Relaxed structures from a DFT study of Mn on Ga's site at the prismatic stacking fault on (11-20) in GaN (P63mc)

They can include metastable forms and reference structures, such as a clean host or a free molecule. Learned potentials proposed many of the starting structures, and made any amorphous part.

A guest at one site (Ga119MnN120, charge -1, net moment 5 μB), relaxed in r2SCAN:
240
Lattice="10.3685 0 0 0 11.0286 0 -2.5921 0 24.0629" pbc="T T T"
Ga -0.005 0.92 0.729
N 3.226 0.919 0.734
Ga 5.18 0.919 0.731
N 8.41 0.919 0.735
N 0.634 4.596 0.736
Ga 2.587 4.596 0.73
N 5.818 4.597 0.745
Ga 7.771 4.596 0.731
Ga -0.005 6.434 0.729
N 3.226 6.434 0.734
Ga 5.18 6.434 0.732
N 8.41 6.434 0.735
N 0.634 10.11 0.734
Ga 2.587 10.11 0.729
N 5.818 10.11 0.737
Ga 7.771 10.11 0.729
N 0.633 1.838 2.325
Ga 2.586 1.839 2.321
N 5.817 1.838 2.328
Ga 7.77 1.839 2.322
Ga -0.006 3.677 2.322
N 3.225 3.677 2.326
Ga 5.178 3.676 2.327
N 8.409 3.677 2.327
N 0.633 7.353 2.325
Ga 2.586 7.353 2.321
N 5.817 7.353 2.328
Ga 7.77 7.353 2.322
Ga -0.006 9.191 2.321
N 3.225 9.191 2.325
Ga 5.179 9.191 2.323
N 8.409 9.191 2.326
Ga -0.007 0.919 3.914
N 3.224 0.921 3.915
Ga 5.178 0.918 3.915
N 8.409 0.921 3.916
N 0.632 4.595 3.915
Ga 2.585 4.597 3.913
N 5.817 4.595 3.919
Ga 7.77 4.597 3.915
Ga -0.007 6.433 3.914
N 3.224 6.436 3.915
Ga 5.178 6.433 3.916
N 8.409 6.435 3.916
N 0.632 10.109 3.915
Ga 2.586 10.112 3.914
N 5.817 10.109 3.917
Ga 7.77 10.111 3.914
N 0.632 1.836 5.507
Ga 2.586 1.842 5.506
N 5.817 1.836 5.508
Ga 7.77 1.842 5.507
Ga -0.006 3.675 5.506
N 3.224 3.68 5.504
Ga 5.178 3.674 5.508
N 8.409 3.68 5.507
N 0.632 7.351 5.507
Ga 2.586 7.357 5.506
N 5.817 7.351 5.508
Ga 7.77 7.356 5.507
Ga -0.006 9.189 5.507
N 3.224 9.195 5.506
Ga 5.178 9.188 5.508
N 8.409 9.194 5.508
Ga -0.009 0.909 7.095
N 3.225 0.928 7.094
Ga 5.176 0.908 7.095
N 8.409 0.928 7.097
N 0.632 4.589 7.094
Ga 2.583 4.609 7.09
N 5.817 4.589 7.096
Ga 7.768 4.608 7.094
Ga -0.009 6.424 7.095
N 3.225 6.443 7.094
Ga 5.176 6.423 7.096
N 8.409 6.443 7.097
N 0.632 10.103 7.096
Ga 2.583 10.122 7.094
N 5.817 10.102 7.097
Ga 7.768 10.122 7.095
N 0.644 1.834 8.677
N 5.829 1.834 8.678
Ga 2.589 1.858 8.693
Ga 7.773 1.858 8.697
Ga -0.004 3.659 8.694
N 3.237 3.681 8.667
Ga 5.181 3.659 8.696
N 8.421 3.682 8.676
N 0.644 7.349 8.677
N 5.829 7.348 8.679
Ga 2.589 7.374 8.695
Ga 7.773 7.372 8.698
Ga -0.004 9.174 8.697
N 3.236 9.198 8.676
Ga 5.181 9.172 8.697
N 8.421 9.197 8.679
Ga 0.005 0.937 10.247
Ga 5.188 0.935 10.247
N 3.247 0.979 10.241
N 8.432 0.977 10.245
N 0.653 4.541 10.239
N 5.841 4.54 10.242
Ga 2.596 4.58 10.233
Ga 7.782 4.582 10.245
Ga 0.005 6.448 10.247
Ga 5.188 6.446 10.247
N 3.247 6.491 10.239
N 8.431 6.491 10.245
N 0.655 10.056 10.244
Ga 2.597 10.1 10.245
N 5.839 10.054 10.244
Ga 7.781 10.098 10.247
Ga 2.6 0.939 12.1
Ga 7.783 0.936 12.102
N 0.657 0.977 12.089
N 5.841 0.976 12.088
N 3.246 4.522 12.06
N 8.436 4.537 12.085
Ga 0.01 4.579 12.099
Ga 5.185 4.574 12.098
Ga 2.603 6.435 12.098
Ga 7.782 6.444 12.101
N 0.659 6.488 12.087
N 5.839 6.486 12.09
Ga 0.006 10.099 12.1
N 3.248 10.06 12.084
Ga 5.19 10.097 12.1
N 8.432 10.055 12.089
Ga 5.183 1.857 13.65
Ga 2.601 3.666 13.648
N 5.842 3.675 13.647
Ga 7.778 3.657 13.644
Ga 0.005 7.368 13.647
N 3.24 7.359 13.639
Ga 5.18 7.37 13.648
Ga 2.592 9.17 13.637
Ga 7.778 9.17 13.647
N 3.241 1.831 13.656
N 8.432 1.832 13.657
Ga 0.009 1.859 13.653
N 0.649 3.683 13.655
N 8.428 7.349 13.653
N 0.647 9.195 13.653
N 5.835 9.195 13.655
N 3.272 4.64 15.144
N 0.639 0.923 15.241
N 5.832 0.922 15.231
Ga 7.774 0.904 15.247
Ga 5.179 4.612 15.241
N 8.399 4.593 15.229
N 0.639 6.444 15.237
Ga 2.598 6.414 15.239
Ga 7.774 6.425 15.248
N 5.832 6.454 15.241
Ga 0.002 10.121 15.249
N 3.23 10.08 15.227
Ga 5.177 10.123 15.247
N 8.418 10.096 15.239
Ga 2.598 0.9 15.259
Ga -0.01 4.604 15.256
N 3.273 1.724 16.833
Ga -0.006 1.85 16.834
Ga 5.182 1.832 16.834
N 8.401 1.822 16.834
N 0.529 3.68 16.834
Mn 2.593 3.673 16.837
N 5.826 3.68 16.834
Ga 7.783 3.673 16.834
N 3.231 7.349 16.834
Ga 0.01 7.351 16.834
Ga 5.183 7.356 16.835
N 8.422 7.351 16.834
N 0.643 9.194 16.834
Ga 2.599 9.185 16.835
N 5.824 9.198 16.834
Ga 7.778 9.186 16.834
N 0.64 0.917 18.428
Ga 2.601 0.913 18.417
N 5.832 0.916 18.439
Ga 7.777 0.915 18.428
N -1.969 4.601 18.44
Ga -0.007 4.593 18.419
Ga 5.182 4.602 18.434
N 0.64 6.438 18.433
Ga 2.601 6.427 18.437
N 5.832 6.448 18.429
Ga 7.777 6.436 18.427
N -1.95 10.104 18.429
Ga 0.005 10.112 18.425
N 3.23 10.089 18.442
Ga 5.18 10.113 18.428
N 3.273 4.65 18.527
N -1.947 1.837 20.022
Ga 0.008 1.842 20.012
N 3.23 1.837 20.025
Ga 5.182 1.84 20.016
N 0.639 3.679 20.025
Ga 2.599 3.687 20.019
N 5.831 3.671 20.032
Ga 7.776 3.675 20.02
N -1.951 7.354 20.025
Ga 0.003 7.352 20.016
N 3.229 7.368 20.04
Ga 5.179 7.354 20.015
N 0.636 9.193 20.025
Ga 2.591 9.191 20.027
N 5.825 9.192 20.025
Ga 7.776 9.19 20.017
N 0.638 0.921 21.616
Ga 2.592 0.925 21.608
N 5.822 0.92 21.617
Ga 7.775 0.921 21.606
N -1.952 4.596 21.619
Ga 0.002 4.594 21.607
N 3.228 4.593 21.643
Ga 5.178 4.593 21.608
N 0.639 6.434 21.616
Ga 2.594 6.429 21.611
N 5.821 6.432 21.614
Ga 7.774 6.432 21.607
N -1.955 10.111 21.615
Ga -0.002 10.113 21.608
N 3.229 10.116 21.623
Ga 5.182 10.112 21.608
N -1.957 1.839 23.206
Ga -0.003 1.839 23.199
N 3.228 1.838 23.212
Ga 5.181 1.839 23.201
N 0.634 3.676 23.211
Ga 2.588 3.676 23.212
N 5.821 3.676 23.21
Ga 7.773 3.677 23.201
N -1.957 7.353 23.206
Ga -0.003 7.352 23.199
N 3.227 7.354 23.212
Ga 5.18 7.352 23.199
N 0.635 9.191 23.206
Ga 2.589 9.192 23.202
N 5.82 9.19 23.207
Ga 7.773 9.191 23.199

A guest at one site (Ga119MnN120, charge -1, net moment 5 μB), relaxed in r2SCAN:
240
Lattice="10.3685 0 0 0 11.0286 0 -2.5921 0 24.0629" pbc="T T T"
Ga -0.001 0.916 0.733
N 3.231 0.916 0.733
Ga 5.192 0.915 0.721
N 8.423 0.915 0.744
N 0.623 4.602 0.745
Ga 2.585 4.593 0.724
Ga 7.773 4.602 0.739
Ga 0 6.437 0.732
N 3.231 6.437 0.737
Ga 5.192 6.429 0.742
N 8.423 6.447 0.734
N 0.642 10.105 0.735
Ga 2.596 10.112 0.73
N 5.821 10.091 0.747
Ga 7.771 10.113 0.733
N 5.864 4.651 0.832
N 0.644 1.837 2.328
Ga 2.599 1.842 2.317
N 5.821 1.837 2.331
Ga 7.773 1.841 2.321
Ga -0.001 3.675 2.325
N 3.23 3.68 2.331
Ga 5.191 3.687 2.324
N 8.423 3.672 2.338
N 0.64 7.354 2.331
Ga 2.594 7.352 2.321
N 5.821 7.368 2.345
Ga 7.77 7.354 2.32
Ga -0.001 9.19 2.322
N 3.227 9.193 2.331
Ga 5.182 9.192 2.332
N 8.416 9.192 2.33
Ga -0.002 0.92 3.911
N 3.229 0.922 3.921
Ga 5.183 0.924 3.913
N 8.413 0.921 3.922
N 0.639 4.595 3.924
Ga 2.593 4.596 3.912
N 5.819 4.592 3.948
Ga 7.769 4.594 3.913
Ga -0.003 6.431 3.912
N 3.23 6.435 3.921
Ga 5.186 6.428 3.915
N 8.412 6.434 3.919
N 0.636 10.11 3.92
Ga 2.589 10.114 3.913
N 5.82 10.115 3.928
Ga 7.773 10.113 3.913
N 0.635 1.835 5.513
Ga 2.588 1.842 5.505
N 5.819 1.835 5.519
Ga 7.772 1.842 5.506
Ga -0.004 3.674 5.506
N 3.225 3.679 5.517
Ga 5.18 3.673 5.518
N 8.412 3.679 5.516
N 0.634 7.35 5.512
Ga 2.589 7.355 5.504
N 5.819 7.351 5.518
Ga 7.772 7.354 5.504
Ga -0.004 9.188 5.505
N 3.226 9.194 5.513
Ga 5.181 9.189 5.507
N 8.411 9.193 5.513
Ga -0.009 0.908 7.092
N 3.225 0.927 7.103
Ga 5.176 0.907 7.095
N 8.409 0.927 7.104
N 0.632 4.588 7.104
Ga 2.583 4.607 7.094
N 5.817 4.588 7.114
Ga 7.768 4.607 7.094
Ga -0.009 6.422 7.092
N 3.225 6.442 7.103
Ga 5.176 6.422 7.095
N 8.409 6.442 7.103
N 0.633 10.102 7.102
Ga 2.584 10.121 7.092
N 5.817 10.101 7.106
Ga 7.768 10.121 7.093
N 0.642 1.833 8.684
N 5.827 1.833 8.686
Ga 2.587 1.856 8.695
Ga 7.771 1.856 8.696
Ga -0.005 3.658 8.695
N 3.234 3.68 8.684
Ga 5.179 3.657 8.7
N 8.419 3.68 8.685
N 0.642 7.348 8.683
N 5.827 7.348 8.686
Ga 2.587 7.371 8.694
Ga 7.771 7.371 8.695
Ga -0.005 9.172 8.694
N 3.235 9.195 8.683
Ga 5.179 9.172 8.696
N 8.419 9.195 8.684
Ga 0.001 0.933 10.244
Ga 5.185 0.932 10.246
N 3.243 0.975 10.249
N 0.65 4.539 10.249
Ga 2.592 4.581 10.243
Ga 7.777 4.581 10.245
Ga 0.001 6.448 10.244
Ga 5.185 6.447 10.246
N 3.243 6.49 10.249
N 8.427 6.49 10.25
N 0.651 10.053 10.249
Ga 2.593 10.095 10.244
Ga 7.777 10.095 10.245
N 8.427 0.975 10.25
N 5.835 4.538 10.253
N 5.835 10.052 10.251
Ga 2.593 0.932 12.097
Ga 7.777 0.933 12.099
N 0.651 0.975 12.093
N 5.835 0.975 12.094
N 3.243 4.538 12.09
N 8.427 4.539 12.094
Ga 0 4.581 12.098
Ga 5.185 4.581 12.1
Ga 2.593 6.447 12.097
Ga 7.777 6.448 12.099
N 0.651 6.49 12.093
N 5.835 6.49 12.095
Ga 0.001 10.095 12.098
N 3.243 10.052 12.092
Ga 5.185 10.094 12.099
N 8.427 10.052 12.094
Ga -0.005 1.856 13.648
Ga 5.179 1.856 13.648
Ga 2.587 3.657 13.643
Ga 7.771 3.658 13.648
Ga -0.005 7.371 13.648
Ga 5.179 7.371 13.649
Ga 2.587 9.172 13.647
Ga 7.771 9.172 13.649
N 3.235 1.833 13.657
N 8.419 1.833 13.66
N 0.642 3.68 13.657
N 5.827 3.68 13.659
N 3.235 7.348 13.657
N 8.419 7.348 13.66
N 0.642 9.195 13.659
N 5.827 9.195 13.66
N 0.632 0.926 15.24
Ga 2.584 0.907 15.248
N 5.817 0.926 15.24
Ga -0.009 4.607 15.249
N 3.225 4.588 15.229
Ga 5.175 4.606 15.249
N 8.409 4.588 15.239
N 0.633 6.441 15.24
Ga 2.584 6.422 15.248
N 5.817 6.441 15.241
N 3.225 10.101 15.237
N 8.409 10.101 15.241
Ga 7.768 0.908 15.251
Ga 7.768 6.422 15.251
Ga -0.008 10.121 15.25
Ga 5.176 10.121 15.251
Ga -0.004 1.841 16.838
N 3.227 1.835 16.824
Ga 5.18 1.842 16.837
N 8.411 1.835 16.83
N 0.633 3.679 16.826
Ga 2.587 3.673 16.825
N 5.82 3.679 16.827
Ga 7.772 3.674 16.837
N 8.411 7.35 16.831
Ga -0.003 7.355 16.839
N 3.226 7.351 16.825
Ga 5.179 7.354 16.839
N 0.634 9.194 16.83
Ga 2.589 9.188 16.836
N 5.819 9.193 16.831
Ga 7.772 9.188 16.839
N 0.637 0.922 18.422
Ga 2.591 0.923 18.43
N 5.821 0.921 18.421
Ga 7.774 0.92 18.432
N -1.953 4.595 18.419
Ga 0.001 4.595 18.43
N 3.227 4.592 18.395
Ga 5.177 4.594 18.43
N 0.638 6.435 18.422
Ga 2.594 6.428 18.428
N 5.82 6.434 18.424
Ga 7.773 6.431 18.431
N -1.956 10.11 18.423
Ga -0.003 10.114 18.43
N 3.228 10.115 18.415
Ga 5.181 10.113 18.43
N -1.948 1.837 20.015
Ga 0.007 1.842 20.026
N 3.229 1.837 20.012
Ga 5.181 1.841 20.022
N 0.638 3.679 20.012
Ga 2.599 3.687 20.019
N 5.831 3.672 20.006
Ga 7.775 3.675 20.018
N -1.952 7.354 20.012
Ga 0.002 7.352 20.022
N 3.228 7.368 19.998
Ga 5.178 7.354 20.023
N 0.635 9.193 20.012
Ga 2.59 9.191 20.011
N 5.824 9.192 20.013
Ga 7.775 9.19 20.021
N 3.272 4.651 21.511
N 0.639 0.916 21.61
Ga 2.6 0.914 21.622
N 5.831 0.915 21.599
Ga 7.776 0.916 21.61
N -1.97 4.602 21.598
Ga -0.007 4.593 21.619
Ga 5.181 4.602 21.604
N 0.639 6.437 21.606
Ga 2.6 6.428 21.602
N 5.831 6.447 21.61
Ga 7.776 6.437 21.611
N -1.951 10.105 21.608
Ga 0.004 10.111 21.613
N 3.229 10.091 21.596
Ga 5.179 10.113 21.61
N 3.272 1.729 23.203
N -1.969 1.825 23.203
Ga -0.007 1.848 23.203
Ga 5.181 1.83 23.203
N 0.528 3.678 23.203
Mn 2.592 3.679 23.203
N 5.825 3.678 23.203
Ga 7.782 3.677 23.203
Ga 0.009 7.349 23.203
N -1.947 7.354 23.203
N 3.231 7.353 23.203
Ga 5.182 7.354 23.203
N 0.642 9.191 23.203
Ga 2.598 9.189 23.203
N 5.823 9.196 23.203
Ga 7.777 9.19 23.203
